Relaxed structures: MoNb on amorphous HfSiO4

The learned potential PET-MAD made the oxide and the electrode by melting and quenching. DFT then relaxed the atoms toward forces of 0.1 eV/Å.

A periodic stack of oxide and electrode (Hf19Mo36Nb36O76Si19), relaxed in r2SCAN:
186
Lattice="10.5 0 0 0 10.5 0 0 0 27.0986" pbc="T T T"
O 6.911 7.225 0.087
O 0.762 1.278 0.213
O 6.404 2.864 0.346
Si 9.786 2.03 0.406
O 1.773 9.33 0.48
O 5.351 9.345 0.58
Hf 10.008 8.631 0.91
Hf 5.412 1.23 1.042
Si 6.666 8.475 1.1
O 8.137 9.18 1.093
O 3.273 6.96 1.236
O 10.081 6.814 1.478
O 3.397 1.213 1.629
O 5.205 5.358 1.627
O 9.293 1.995 1.906
O 8.35 4.884 1.981
Hf 1.717 0.113 2.119
O 6.759 0.584 2.204
Hf 6.543 4.123 2.222
Si 3.731 5.769 2.204
O 2.865 4.384 2.255
O 10.306 9.957 2.382
Si 9.423 5.871 2.631
O 6.439 7.887 2.587
O 5.222 2.594 2.651
Hf 8.516 0.446 3.087
Hf 3.315 2.704 3.12
O 2.489 9.344 3.344
O 1.527 1.547 3.595
O 0.058 5.279 3.603
O 3.685 6.323 3.71
O 8.686 6.883 3.73
Si 7.386 7.887 3.92
O 6.307 4.72 4.111
O 7.948 9.346 4.198
O 8.594 1.597 4.646
O 0.738 8.109 4.911
Si 2.115 8.966 4.893
O 3.261 2.374 5.103
O 6.497 7.221 5.09
Si 1.915 1.475 5.255
Hf 0.126 6.272 5.321
Si 3.348 6.446 5.29
Si 6.088 5.668 5.396
O 3.274 8.051 5.575
O 2.046 10.411 5.645
O 1.967 5.743 5.749
O 4.588 5.71 6.013
O 0.773 2.139 6.178
Hf 9.278 2.359 6.293
O 9.491 4.43 6.268
O 6.993 5.136 6.616
O 9.134 6.833 6.731
Si 8.484 5.392 7.138
Mo 6.653 9.992 7.659
Mo 8.617 8.65 7.852
Mo 8.334 0.973 8.629
Mo 0.703 2.102 8.56
O 8.442 5.056 8.719
Mo 3.29 3.386 8.805
Mo 0.112 10.117 8.755
Mo 5.606 7.901 8.948
Mo 5.444 1.585 8.968
Nb 2.582 5.978 9.379
Nb 7.388 3.274 9.513
Mo 2.483 8.701 9.559
Mo 10.458 7.454 9.684
Nb 2.34 0.81 10.066
Nb 10.059 4.725 10.234
Mo 5.107 9.916 10.189
Nb 7.351 6.295 10.288
Nb 8.045 9.094 10.254
Mo 4.894 4.594 10.393
Nb 9.778 1.711 10.873
Mo 1.979 3.458 10.86
Nb 4.403 7.275 11.098
Nb 4.638 2.195 11.279
Mo 0.298 9.339 11.269
Mo 1.395 6.529 11.629
Nb 7.077 1.014 11.755
Nb 7.866 4.002 11.955
Mo 2.826 9.579 12.101
Nb 9.133 6.905 12.397
Mo 3.441 4.819 12.54
Nb 6.456 8.641 12.667
Mo 0.803 0.894 12.942
Nb 0.267 4.024 12.901
Nb 6.05 5.994 13.001
Mo 8.886 9.957 12.969
Mo 4.74 0.188 13.308
Mo 2.96 2.133 13.444
Nb 3.336 7.513 13.74
Nb 8.722 2.294 13.794
Nb 5.723 3.22 13.774
Mo 0.547 8.575 13.769
Mo 8.2 5.133 14.45
Nb 6.917 0.48 14.737
Nb 0.438 6.053 14.782
Nb 7.957 7.911 15.105
Nb 2.277 10.224 15.131
Nb 3.487 4.595 15.241
Nb 1.286 2.712 15.305
Mo 5.02 9.002 15.395
Nb 9.764 0.211 15.46
Mo 5.657 6.211 15.575
Nb 4.342 1.56 15.971
Nb 9.39 3.726 16.214
Mo 2.973 7.246 16.271
Nb 6.48 3.419 16.374
Nb 0.471 8.191 16.656
Mo 1.167 5.183 17.137
Nb 8.706 6.197 17.26
Nb 6.214 10.36 17.283
Mo 3.085 9.666 17.418
Mo 0.676 0.669 17.549
Mo 2.634 2.59 17.688
Mo 8.811 9.208 17.701
Mo 4.111 4.857 17.816
Nb 5.583 7.208 17.796
Nb 8.319 1.399 18.066
Mo 10.165 3.176 18.575
Nb 7.163 4.007 18.726
Nb 5.13 2.165 18.848
Nb 2.618 7.21 18.893
O 7.232 6.287 18.974
Mo 0.154 6.8 19.021
Mo 0.17 9.48 19.202
Mo 1.619 4.287 19.365
O 6.562 8.658 19.887
Si 7.01 7.171 20.341
Hf 7.075 0.063 20.485
O 5.173 0.77 20.731
O 5.873 3.587 20.719
Hf 4.46 5.178 20.751
O 2.977 6.744 21.007
O 8.41 7.175 21.141
O 5.886 6.419 21.211
O 0.327 6.988 21.375
O 10.351 9.536 21.421
O 1.393 4.586 21.641
O 2.783 10.323 21.624
Si 9.638 8.06 21.66
Si 1.67 6.189 21.789
Si 4.051 0.795 21.892
O 7.544 1.662 21.868
O 3.488 2.298 22.043
Si 6.731 3.11 22.018
O 7.752 9.484 22.188
O 0.651 2.034 22.33
O 8.055 4.045 22.265
Hf 1.117 0.071 22.568
Hf 9.254 2.595 22.84
O 3.706 4.899 22.781
Hf 2.192 3.332 23.087
O 4.653 0.319 23.374
O 5.844 3.073 23.362
O 1.758 6.526 23.392
O 9.455 8.072 23.353
Si 7.908 8.76 23.594
O 7.03 7.498 24.014
O 1.388 9.276 24.049
O 10.076 3.808 24.177
O 10.166 0.713 24.396
O 2.424 1.324 24.407
O 7.976 2.008 24.518
Hf 3.409 5.714 24.612
Si 3.937 0.702 24.772
Hf 0.538 7.447 24.779
O 7.89 9.818 24.83
O 2.399 4.118 24.915
Si 8.699 0.683 25.12
Hf 6.275 3.109 25.304
O 5.192 4.805 25.349
Si 9.449 4.475 25.525
O 7.784 4.623 25.465
Hf 6.514 6.38 25.52
O 4.681 7.256 25.521
O 9.952 6.004 25.604
O 3.367 10.012 25.745
O 4.946 1.527 25.759
O 2.196 7.122 25.81
Hf 1.291 10.457 25.78
O 10.329 8.932 26.044
O 8.816 0.952 26.695
O 9.792 3.477 26.765
Hf 3.574 8.222 26.904

A periodic stack of oxide and electrode (Hf19Mo36Nb36O76Si19), relaxed in r2SCAN:
186
Lattice="10.5 0 0 0 10.5 0 0 0 27.2816" pbc="T T T"
O 9.216 0.329 0.283
O 2.99 9.867 0.337
O 5.569 0.21 0.364
O 1.808 3.736 0.354
O 4.258 4.698 0.399
O 2.208 6.909 0.36
O 7.874 8.103 0.783
O 3.845 2.044 0.875
Hf 6.088 8.804 0.91
Si 3.254 3.594 1.01
Hf 1.625 8.717 1.097
Hf 9.007 6.645 1.408
O 10.2 2.42 1.539
Si 9.952 0.832 1.622
O 6.39 3.131 1.819
O 10.033 4.839 1.898
O 0.813 0.026 1.983
O 7.408 5.628 2.051
Hf 5.491 1.478 2.169
O 4.981 7.949 2.334
O 10.484 7.775 2.418
O 6.696 10.294 2.535
O 3.274 3.726 2.623
Si 6.923 4.311 2.838
O 9.08 0.678 2.989
O 2.729 9.161 3.043
Hf 10.079 3.495 3.39
O 8.152 3.597 3.606
Si 4.041 8.275 3.559
Si 7.912 10.19 3.605
O 8.4 8.64 3.658
O 1.551 2.143 3.922
O 5.761 4.678 3.926
Si 9.927 8.128 3.938
Hf 1.614 0.067 4.021
Si 2.467 3.543 3.994
O 5.335 1.603 4.119
O 1.277 4.642 4.086
O 3.414 7.026 4.38
O 4.8 9.209 4.642
O 0.234 9.351 4.615
O 9.871 6.783 4.791
O 7.651 0.226 5.081
O 3.562 3.671 5.164
Si 5.05 4.359 5.338
O 9.946 3.665 5.501
O 2.689 10.372 5.661
Hf 6.345 1.4 5.949
Hf 0.333 5.471 5.92
Si 3.522 6.717 5.993
Si 4.049 9.577 6.048
O 4.795 5.735 6.167
O 5.968 3.407 6.274
O 2.141 6.086 6.486
O 5.094 0.046 6.796
O 3.817 8.133 6.782
Mo 9.714 3.123 7.478
Nb 0.687 1.047 7.893
Nb 8.498 9.011 8.17
Mo 9.042 5.907 8.286
Nb 6.435 3.33 8.478
Mo 8.264 1.456 8.807
Nb 0.739 4.686 8.838
Nb 5.503 0.349 8.925
Mo 1.075 7.943 9.024
Nb 6.767 6.831 9.295
Mo 2.436 10.151 9.623
Mo 10.218 10.021 9.728
Nb 3.386 2.003 9.831
Nb 4.26 7.786 9.812
Mo 0.66 2.35 10.084
Nb 8.462 3.94 10.057
Nb 2.769 5.758 10.388
Nb 9.428 7.115 10.366
Mo 7.402 9.703 10.408
Mo 5.505 4.964 10.622
Nb 6.151 2.078 11.096
Mo 4.434 9.899 11.231
Mo 9.075 1.388 11.518
Nb 1.672 8.018 11.586
Nb 10.493 4.67 11.766
Nb 3.009 3.751 11.854
Nb 1.462 0.344 12.042
Nb 6.621 7.82 12.162
Mo 7.488 5.33 12.257
Nb 9.352 9.246 12.29
Nb 4.42 6.395 12.765
Nb 3.875 1.428 12.886
Nb 6.745 0.061 13.092
Mo 5.758 3.593 13.233
Mo 9.526 6.761 13.211
Nb 0.913 2.846 13.532
Nb 8.157 2.657 13.638
Nb 1.813 5.857 13.637
Mo 3.616 9.07 13.599
Mo 9.737 0.509 14.108
Mo 0.808 8.809 14.163
Mo 3.763 3.718 14.635
Mo 6.444 5.939 14.764
Mo 9.531 4.917 14.855
Nb 8.357 8.313 14.969
Mo 5.647 8.734 15.026
Nb 2.152 0.908 15.145
Mo 5.178 1.047 15.141
Mo 3.6 6.287 15.559
Mo 9.944 2.314 15.875
Mo 7.882 0.268 15.984
Mo 0.309 6.879 16.047
Nb 1.727 4.114 16.144
Mo 2.667 8.519 16.099
Nb 7.001 3.297 16.166
Mo 0.139 10.003 16.61
Mo 7.932 5.987 16.816
Nb 3.94 2.473 17.131
Nb 5.477 7.434 17.166
Mo 5.869 0.269 17.311
Mo 4.899 4.83 17.386
Mo 3.216 10.464 17.427
Mo 8.921 8.315 17.589
Nb 10.063 4.275 17.704
Mo 8.438 1.808 17.899
Mo 2.212 6.096 17.964
Nb 1.084 1.595 18.137
Nb 1.314 8.667 18.568
Mo 10.264 6.615 18.95
Nb 5.945 2.55 18.98
Nb 2.406 3.798 19.01
Nb 7.556 4.432 18.985
O 0.744 1.221 20.401
O 1.512 9.312 20.533
O 5.229 2.472 20.99
O 0.077 3.712 21.052
O 8.02 4.694 21.136
O 10.008 6.342 21.099
O 2.558 2.599 21.298
Si 0.682 10.428 21.486
Si 9.551 4.874 21.593
Hf 1.03 7.593 21.591
Si 0.879 2.443 21.654
O 9.998 9.262 21.805
Si 3.972 2.003 21.9
Hf 6.239 4.043 21.879
O 4.106 0.448 22.224
O 5.016 5.481 22.195
O 2.918 7.945 22.403
O 0.006 1.287 22.544
O 1.722 5.625 22.833
O 1.708 10.288 22.836
O 4.299 2.903 23.237
O 9.744 4.791 23.205
Hf 3.638 6.299 23.312
O 1.247 3.077 23.362
O 7.43 10.26 23.356
O 7.699 7.418 23.492
Hf 8.985 8.935 23.495
Hf 3.609 9.551 23.512
O 7.096 3.681 23.62
Si 0.772 4.621 23.738
O 5.035 7.845 23.934
O 0.045 7.694 23.982
Hf 1.124 1.133 24.409
Si 6.515 7.493 24.596
O 5.128 0.081 24.846
Si 4.006 3.229 24.815
Si 6.747 10.384 24.796
O 3.794 4.843 24.873
O 9.878 10.343 24.863
O 2.696 7.131 25.067
O 2.572 10.3 25.067
O 2.837 2.23 25.35
O 0.795 4.907 25.317
O 6.414 6.06 25.381
Hf 6.903 4.092 25.485
O 7.013 8.862 25.459
O 7.633 0.987 25.647
O 5.3 2.862 25.721
Hf 0.756 7.109 25.758
O 10.371 2.004 25.888
Si 9.217 0.826 26.02
Hf 3.913 0.667 26.539
O 8.465 3.743 26.544
Hf 3.806 6.328 26.635
O 5.011 7.783 26.903
O 0.417 8.688 26.863
O 9.874 6.092 26.983
Hf 10.356 4.022 27.239

A periodic stack of oxide and electrode (Hf19Mo36Nb36O76Si19), relaxed in r2SCAN:
186
Lattice="10.5 0 0 0 10.5 0 0 0 26.3552" pbc="T T T"
O 5.554 9.721 0.079
Hf 1.262 2.438 0.362
O 3.428 5.711 0.473
O 9.82 2.219 0.584
Hf 10.153 6.577 0.608
O 1.111 7.975 0.826
Si 2.083 9.258 0.767
O 8.061 9.928 0.908
O 5.489 7.455 1.424
O 1.317 0.095 1.462
Si 5.075 9.025 1.469
O 8.774 7.39 1.645
O 3.466 9.109 1.646
O 7.74 3.286 2.016
O 2.27 2.844 2.06
O 0.145 5.278 2.054
Hf 4.386 6.034 2.079
O 4.879 3.866 2.176
Hf 8.181 8.988 2.68
O 5.996 9.601 2.675
Si 3.632 2.851 2.838
Si 6.431 3.837 2.782
Si 0.649 0.105 3.013
O 4.426 1.485 3.006
O 6.489 5.46 3.065
O 10.038 9.458 3.133
O 10.425 1.52 3.317
O 3.213 6.751 3.451
Si 10.485 5.391 3.643
O 7.743 0.439 3.862
Hf 8.668 2.14 3.895
O 6.562 2.936 4.107
O 8.905 5.25 4.082
O 1.873 10.415 4.056
Hf 5.664 0.553 4.209
O 3.4 3.64 4.248
O 0.648 6.763 4.202
Si 7.485 6.047 4.328
O 7.558 7.644 4.3
O 0.747 4.158 4.426
Si 2.192 6.92 4.702
O 4.361 9.717 4.745
Si 2.18 4.126 5.218
Si 2.832 9.806 5.206
O 2.314 8.29 5.538
O 6.772 5.337 5.608
O 2.503 5.652 5.688
O 8.508 2.41 5.826
O 5.434 1.632 5.967
Hf 6.676 3.333 6.314
O 2.198 3.136 6.493
O 2.819 0.233 6.552
Mo 7.086 8.287 6.846
Hf 3.867 1.989 7.262
O 5.001 3.858 7.403
Mo 5.889 6.194 7.531
Mo 8.815 1.791 7.947
Nb 0.762 3.411 8.098
Mo 9.145 4.941 8.269
Nb 10.329 8.113 8.424
Nb 2.953 9.777 8.491
Mo 5.46 8.892 8.59
Mo 8.233 9.731 8.594
Nb 3.092 7.032 8.806
Nb 0.654 0.665 8.919
Mo 7.753 6.915 9.018
Nb 6.559 3.609 9.186
Mo 3.926 4.34 9.218
Mo 4.106 1.343 9.945
Mo 6.716 1.03 9.988
Mo 0.16 5.65 9.965
Nb 9.396 2.966 10.182
Nb 5.336 6.325 10.247
Mo 1.837 3.234 10.416
Mo 1.341 8.218 10.49
Mo 9.335 0.226 10.643
Mo 9.139 8.162 10.975
Mo 6.686 8.637 11.124
Nb 4.123 8.845 11.079
Nb 7.925 5.479 11.323
Nb 1.965 0.268 11.434
Nb 2.62 5.653 11.603
Nb 4.977 3.653 11.657
Nb 7.557 2.492 12.113
Mo 4.892 0.737 12.191
Mo 10.412 4.019 12.59
Nb 0.016 6.554 12.642
Mo 10.406 1.551 12.66
Mo 2.682 2.82 12.849
Mo 0.089 9.372 12.846
Nb 7.774 0.001 12.945
Nb 5.467 6.762 12.95
Nb 2.595 7.983 13.155
Nb 7.11 4.646 13.836
Nb 8.269 7.926 13.841
Nb 5.34 9.367 13.992
Nb 2.524 0.204 14.32
Mo 4.455 4.888 14.334
Nb 1.904 5.362 14.617
Nb 5.614 1.867 14.655
Nb 8.498 2.379 14.944
Nb 0.637 2.727 15.009
Mo 0.632 7.986 15.014
Nb 10.046 10.474 15.193
Nb 9.541 5.377 15.265
Mo 3.136 2.831 15.416
Nb 3.574 8.03 15.737
Mo 7.206 10.084 15.714
Nb 6.404 6.945 15.826
Mo 6.716 4.255 16.382
Mo 3.984 0.156 16.627
Mo 9.055 8.104 16.562
Mo 4.171 5.271 16.928
Mo 1.453 6.616 17.014
Mo 1.254 1.369 17.088
Mo 6.565 1.86 17.283
Mo 9.167 3.135 17.38
Mo 4.182 2.672 17.525
Nb 1.353 9.35 17.454
Nb 8.937 0.425 17.562
Mo 5.89 9.235 17.584
Nb 1.291 4.154 17.662
Nb 8.975 5.675 17.938
Nb 3.989 7.516 18.287
Mo 6.536 6.605 18.376
Nb 6.34 4.13 18.875
Si 1.005 6.635 19.523
O 0.761 8.539 19.532
O 1.247 4.755 19.661
O 6.161 9.879 19.915
O 9.877 6.359 19.965
O 8.858 9.675 20.028
O 3.306 0.157 20.187
O 7.255 7.461 20.404
Si 7.448 9.054 20.585
Si 10.407 9.394 20.616
Si 4.634 9.838 20.634
O 0.686 0.315 20.746
O 4.283 8.246 20.663
O 2.244 2.543 20.753
Hf 8.241 5.626 20.831
O 6.496 4.55 20.889
Si 2.146 0.977 20.976
O 1.788 6.705 21.18
Hf 1.791 4.392 21.503
O 3.683 5.053 21.565
O 8.894 4.022 22.013
O 10.239 8.592 22.015
O 4.908 10.492 22.104
O 7.286 9.274 22.216
O 8.386 1.258 22.269
Hf 3.756 7.11 22.283
Hf 5.306 4.301 22.442
O 2.362 0.846 22.674
O 0.247 2.4 22.653
Si 9.122 2.581 22.714
O 6.202 2.619 22.78
O 0.432 5.344 22.794
O 5.552 6.244 22.929
O 2.441 8.665 22.88
O 8.173 6.35 22.965
Hf 6.586 0.768 23.054
Hf 0.881 7.364 23.091
O 2.422 3.425 23.423
Si 1.575 2.052 23.524
Hf 6.789 7.766 23.493
O 4.88 8.492 23.701
O 2.667 6.305 23.863
Hf 9.368 5.161 24.019
Hf 3.56 9.99 23.972
O 8.824 3.085 24.286
O 4.729 1.18 24.452
O 4.803 4.056 24.479
O 7.359 0.278 24.808
O 10.323 6.849 24.805
O 1.332 1.449 24.961
Hf 2.897 4.769 25.167
Si 4.864 2.588 25.308
O 7.389 8.217 25.271
O 2.579 9.593 25.621
O 1.091 4.227 25.82
O 8.79 5.034 26.033
Si 7.147 9.686 25.976
O 6.276 2.646 26.094
O 3.446 2.822 26.08
Hf 8.246 3.116 26.306

A periodic stack of oxide and electrode (Hf19Mo36Nb36O76Si19), relaxed in r2SCAN:
186
Lattice="10.5 0 0 0 10.5 0 0 0 26.5381" pbc="T T T"
O 6.24 2.594 0.138
O 8.887 2.758 0.066
O 3.435 3.773 0.442
O 2.76 0.355 0.569
O 10.393 0.659 0.633
Si 10.344 2.28 0.567
Hf 4.3 1.971 0.727
O 9.23 7.043 0.767
Si 7.561 3.171 0.903
O 7.519 4.75 1.095
O 6.45 7.98 1.149
O 1.222 5.029 1.266
Hf 0.551 6.838 1.624
O 2.827 6.858 1.625
O 8.864 9.396 1.669
O 1.066 9.148 1.767
O 3.89 9.099 1.919
Si 2.565 9.956 1.946
Si 10.206 10.184 1.912
O 5.536 0.753 1.973
O 0.124 2.76 2.106
Hf 7.873 6.327 2.211
O 3.331 2.179 2.42
O 7.686 2.335 2.351
Hf 2.102 3.639 2.526
Si 6.445 1.518 3.066
O 9.729 6.205 3.135
Hf 5.472 8.967 3.061
Si 3.182 6.57 3.218
O 10.297 0.388 3.345
O 2.388 0.079 3.435
O 3.275 4.979 3.397
O 7.103 5.203 3.696
O 4.497 7.341 3.703
O 7.239 7.859 3.653
O 7.071 0.181 3.833
O 1.669 7.026 3.812
O 5.759 2.49 4.124
Hf 9.991 2.263 4.194
O 1.164 3.351 4.303
O 4.712 10.009 4.56
O 9.63 8.377 4.693
Si 3.276 0.159 4.821
O 8.897 3.79 5.01
Si 8.097 7.929 5.014
Si 7.64 4.826 5.14
Hf 0.196 6.475 5.092
Si 7.473 0.209 5.428
O 8.99 0.701 5.429
O 3.398 1.635 5.508
Hf 0.327 9.874 5.54
O 8.31 6.39 5.667
O 2.369 9.681 5.766
O 0.639 1.478 5.853
O 7.409 9.12 5.932
Hf 5.158 2.717 6.038
O 6.531 4.343 6.238
O 1.095 5.155 6.204
O 6.572 1.197 6.311
Hf 1.793 3.166 6.354
O 3.645 3.961 6.536
Mo 2.442 9.206 7.873
Nb 10.416 0.873 8.027
Nb 1.496 6.101 8.08
Mo 0.212 8.456 8.052
Mo 7.339 1.501 8.373
Nb 7.99 9.686 8.354
Nb 8.312 6.84 8.504
Nb 3.639 4.154 8.607
Nb 6.345 4.58 8.607
Mo 5.133 9.732 8.582
Mo 2.882 1.156 8.673
Nb 8.941 3.724 8.886
Nb 3.839 6.988 9.103
Nb 1.03 3.097 9.477
Mo 5.158 2.013 9.616
Mo 10.167 5.868 9.875
Mo 6.213 7.831 9.889
Mo 0.987 0.033 10.267
Mo 1.621 7.865 10.54
Nb 9.079 8.621 10.495
Mo 9.328 1.492 10.586
Nb 3.876 9.868 10.688
Nb 6.83 0.06 10.938
Mo 7.213 2.942 11.026
Mo 3.075 2.322 11.09
Nb 5.09 4.574 11.15
Nb 2.021 5.211 11.159
Nb 7.66 5.84 11.324
Mo 4.382 7.194 11.746
Mo 9.568 4.123 11.874
Nb 0.904 2.307 12.45
Nb 10.298 7.133 12.366
Nb 5.243 1.725 12.626
Mo 1.633 9.684 12.634
Mo 9.552 10.317 12.564
Nb 7.369 8.318 12.787
Nb 3.435 4.068 13.274
Nb 4.683 9.159 13.542
Mo 6.93 3.88 13.685
Nb 2.535 7.022 13.677
Mo 3.078 0.915 13.902
Nb 5.524 6.186 13.854
Nb 0.631 4.958 14.038
Mo 9.193 2.728 14.184
Nb 7.422 0.528 14.263
Nb 8.465 6.016 14.302
Nb 9.799 8.669 14.656
Mo 0.259 0.654 14.904
Mo 1.582 2.912 15.315
Mo 2.201 9.369 15.323
Nb 4.688 2.555 15.353
Mo 6.83 8.21 15.387
Mo 3.197 5.106 15.758
Mo 5.12 10.318 15.903
Mo 4.106 7.525 16.051
Mo 9.275 4.329 16.264
Mo 6.253 5.242 16.264
Nb 0.862 6.919 16.299
Mo 7.101 2.301 16.411
Mo 8.32 10.107 16.546
Mo 2.399 1.103 16.936
Mo 8.638 7.049 16.997
Nb 9.875 1.81 17.173
Mo 1.169 3.876 17.602
Mo 3.152 9.335 17.606
Nb 0.221 9.468 17.63
Nb 6.163 7.511 17.71
Nb 4.318 3.628 17.836
Mo 2.562 6.016 17.901
Nb 5.364 1.181 18.034
Nb 7.332 4.172 18.29
Nb 10.097 5.699 18.599
O 10.08 9.126 19.833
O 3.894 3.5 19.903
O 5.852 1.522 20.216
Si 5.476 3.171 20.326
O 6.881 4.054 20.59
O 10.375 6.351 20.65
O 7.83 10.469 20.707
Si 0.077 7.906 20.943
O 5.297 9.681 21.033
Si 9.255 9.908 21.085
Si 6.362 0.391 21.274
O 0.937 3.845 21.253
O 2.497 1.268 21.546
O 1.404 8.518 21.561
Hf 2.791 3.273 21.723
O 10.24 0.322 21.927
O 9.179 8.393 21.879
O 5.048 3.209 21.993
O 3.098 5.27 22.004
O 4.099 7.592 22.217
Si 4.937 8.934 22.435
Hf 10.365 4.839 22.505
Hf 1.632 10.361 22.47
Hf 6.62 4.313 22.703
O 6.454 0.8 22.815
O 8.344 5.579 22.78
Si 3.916 6.182 22.974
O 6.408 8.539 23.005
O 3.898 9.91 23.248
O 5.399 5.681 23.422
O 0.531 6.434 23.497
Hf 7.987 7.5 23.501
O 2.523 3.282 23.798
O 10.44 3.288 23.756
O 7.162 3.13 24.096
O 1.566 0.912 24.274
O 1.763 8.816 24.327
Si 1.239 2.551 24.436
O 3.005 6.412 24.397
Si 1.503 7.231 24.502
Hf 6.49 1.388 24.74
O 9.213 8.386 24.71
Hf 3.259 10.046 25.182
O 4.55 1.121 25.336
O 6.927 7.429 25.344
O 7.459 10.472 25.669
O 4.544 8.662 25.767
O 0.989 2.737 26.058
O 1.278 6.899 26.073
Si 5.592 7.537 26.301
Hf 8.232 8.779 26.373
Hf 2.985 5.627 26.531
O 4.883 6.135 26.52

A periodic stack of oxide and electrode (Hf19Mo36Nb36O76Si19), relaxed in r2SCAN:
186
Lattice="10.5 0 0 0 10.5 0 0 0 27.3734" pbc="T T T"
O 3.829 0.822 0.058
O 1.719 9.759 0.056
Hf 8.538 6.16 0.165
O 4.622 8.377 0.259
O 10.322 2.933 0.473
O 7.23 4.771 0.634
Si 5.994 3.825 1.048
O 9.712 0.013 1.238
O 4.575 4.692 1.215
Hf 1.119 6.761 1.458
O 3.187 6.648 1.583
O 7.946 7.459 1.716
Si 1.952 9.9 1.703
O 9.932 5.784 1.941
Si 4.861 8.846 1.857
Hf 10.263 1.821 2.042
Hf 8.073 9.44 2.003
O 6.16 9.82 1.976
O 1.577 0.896 2.233
O 0.96 8.664 2.172
O 3.453 9.568 2.194
O 1.954 4.587 2.301
Si 3.452 5.211 2.321
O 6.311 3.208 2.494
O 5.205 7.533 2.725
O 8.418 1.676 2.892
Si 7.569 2.937 3.516
Hf 8.34 6.424 3.548
O 8.536 4.279 3.568
O 1.422 6.702 3.582
O 9.037 8.602 3.681
O 0.466 2.685 3.768
Hf 0.475 4.808 3.857
O 4.06 5.191 3.852
O 1.394 9.98 4.332
Hf 0.409 8.289 4.45
Hf 1.849 1.333 4.613
Hf 5.098 7.276 4.688
O 4.873 9.258 4.68
O 9.855 6.289 4.791
O 6.863 6.519 4.765
O 3.738 1.702 4.925
O 6.881 2.579 4.933
O 1.857 4.414 5.239
Si 3.348 4.957 5.403
O 3.579 6.482 5.9
Hf 5.315 2.203 6.042
O 4.309 3.992 6.28
Si 4.633 9.53 6.254
O 1.294 1.031 6.529
O 0.481 8.848 6.488
O 3.053 9.551 6.53
O 5.456 0.313 6.803
O 5.36 8.133 6.791
Si 1.595 9.947 7.243
Nb 4.035 6.807 8.098
Mo 6.986 8.199 8.345
Nb 9.779 8.56 8.374
Nb 1.251 1.995 8.538
Nb 4.224 4.055 8.524
Mo 6.149 0.437 8.873
Nb 6.832 3.061 9.11
Nb 1.456 4.976 9.193
Mo 8.875 0.14 9.537
Mo 6.338 6.176 9.645
Nb 1.799 7.699 9.57
Mo 1.588 10.414 9.706
Nb 9.16 6.376 9.788
Nb 9.776 3.305 10.149
Nb 4.55 8.77 10.146
Nb 4.385 1.443 10.273
Mo 3.594 5.837 10.532
Mo 7.504 8.787 10.698
Nb 2.342 3.229 11.027
Mo 5.414 3.913 11.142
Mo 10.456 8.59 11.142
Nb 7.642 1.598 11.229
Mo 0.328 1.461 11.573
Mo 8.152 4.703 11.65
Nb 0.667 5.509 12.011
Mo 5.89 6.869 11.967
Mo 2.41 9.916 12.072
Nb 5.444 10.24 12.245
Nb 3.136 7.538 12.516
Mo 9.073 10.085 12.572
Mo 8.884 7.122 12.811
Nb 3.872 4.861 13.098
Mo 9.214 2.889 13.218
Nb 3.431 1.668 13.255
Nb 6.108 2.563 13.256
Mo 0.818 0.538 13.938
Nb 6.822 5.181 13.918
Mo 0.506 8.097 13.859
Nb 6.662 8.569 13.92
Mo 1.499 3.309 13.987
Mo 7.725 0.764 14.257
Mo 10.044 4.95 14.613
Nb 3.166 9.261 14.662
Nb 2.13 6.204 14.899
Nb 5.463 0.596 15.419
Nb 4.479 3.669 15.377
Mo 8.32 6.744 15.392
Nb 9.159 9.366 15.412
Nb 4.749 7.147 15.515
Nb 10.056 1.847 15.855
Nb 7.553 3.252 15.892
Nb 2.724 1.376 16.163
Nb 1.577 4.159 16.567
Mo 1.166 9.658 16.593
Mo 6.333 5.554 16.794
Nb 0.038 7.024 16.872
Mo 6.892 8.549 16.998
Mo 7.609 0.652 17.268
Mo 2.607 7.431 17.317
Mo 4.252 9.865 17.394
Mo 9.453 4.507 17.464
Nb 5.419 2.679 17.666
Mo 0.839 2.047 18.039
Mo 3.862 5.204 17.954
Mo 9.716 10.138 18.118
Mo 8.117 6.958 18.433
Mo 8.694 2.435 18.588
Nb 5.162 7.342 18.668
Mo 2.363 10.181 18.695
Mo 7.049 4.582 18.932
Nb 1.427 5.07 19.024
Nb 3.005 2.541 19.094
O 10.037 9.786 20.29
O 8.38 7.641 20.461
O 5.024 7.104 20.696
Hf 0.314 1.093 20.829
Hf 4.039 5.217 20.812
O 2.425 1.201 20.885
O 9.319 2.491 20.985
O 7.662 4.659 21.061
Si 9.661 8.431 21.082
O 3.993 3.172 21.169
O 2.11 5.574 21.185
O 0.407 7.419 21.223
Hf 6.849 6.521 21.382
Si 8.948 3.902 21.717
O 10.231 4.886 21.721
Si 3.507 1.826 21.955
Si 0.795 6.063 22.021
O 4.665 0.755 22.246
O 5.397 5.571 22.629
O 9.283 8.947 22.562
O 6.639 9.015 22.749
O 0.577 0.427 22.821
O 7.902 6.794 23.135
O 2.783 2.186 23.348
O 8.585 3.644 23.279
Si 8.01 8.373 23.343
Hf 5.838 0.124 23.643
O 7.257 1.409 23.622
O 0.992 6.334 23.595
O 3.479 4.567 23.88
Si 5.061 4.953 24.092
Si 7.484 2.897 24.212
O 6.062 3.682 24.305
Si 0.913 10.449 24.307
Si 2.661 3.312 24.489
O 2.493 10.392 24.698
O 1.112 3.576 24.757
O 0.439 8.921 24.927
O 8.214 8.942 24.864
O 4.918 1.042 25.237
O 5.703 9.222 25.437
O 0.056 0.792 25.5
O 5.005 5.803 25.476
Hf 0.937 6.959 25.453
O 8.222 2.82 25.641
O 2.884 7.818 25.676
O 3.364 3.004 25.932
Hf 10.075 3.355 25.961
O 9.805 5.352 26.117
Si 7.118 8.69 26.061
Hf 3.663 9.79 26.157
Si 4.475 1.968 26.502
O 7.215 7.148 26.468
Hf 10.116 9.729 26.745
Hf 3.868 6.58 26.892
O 1.902 5.942 26.959
O 10.296 7.665 27.184
O 7.966 9.528 27.213
O 5.66 2.749 27.272
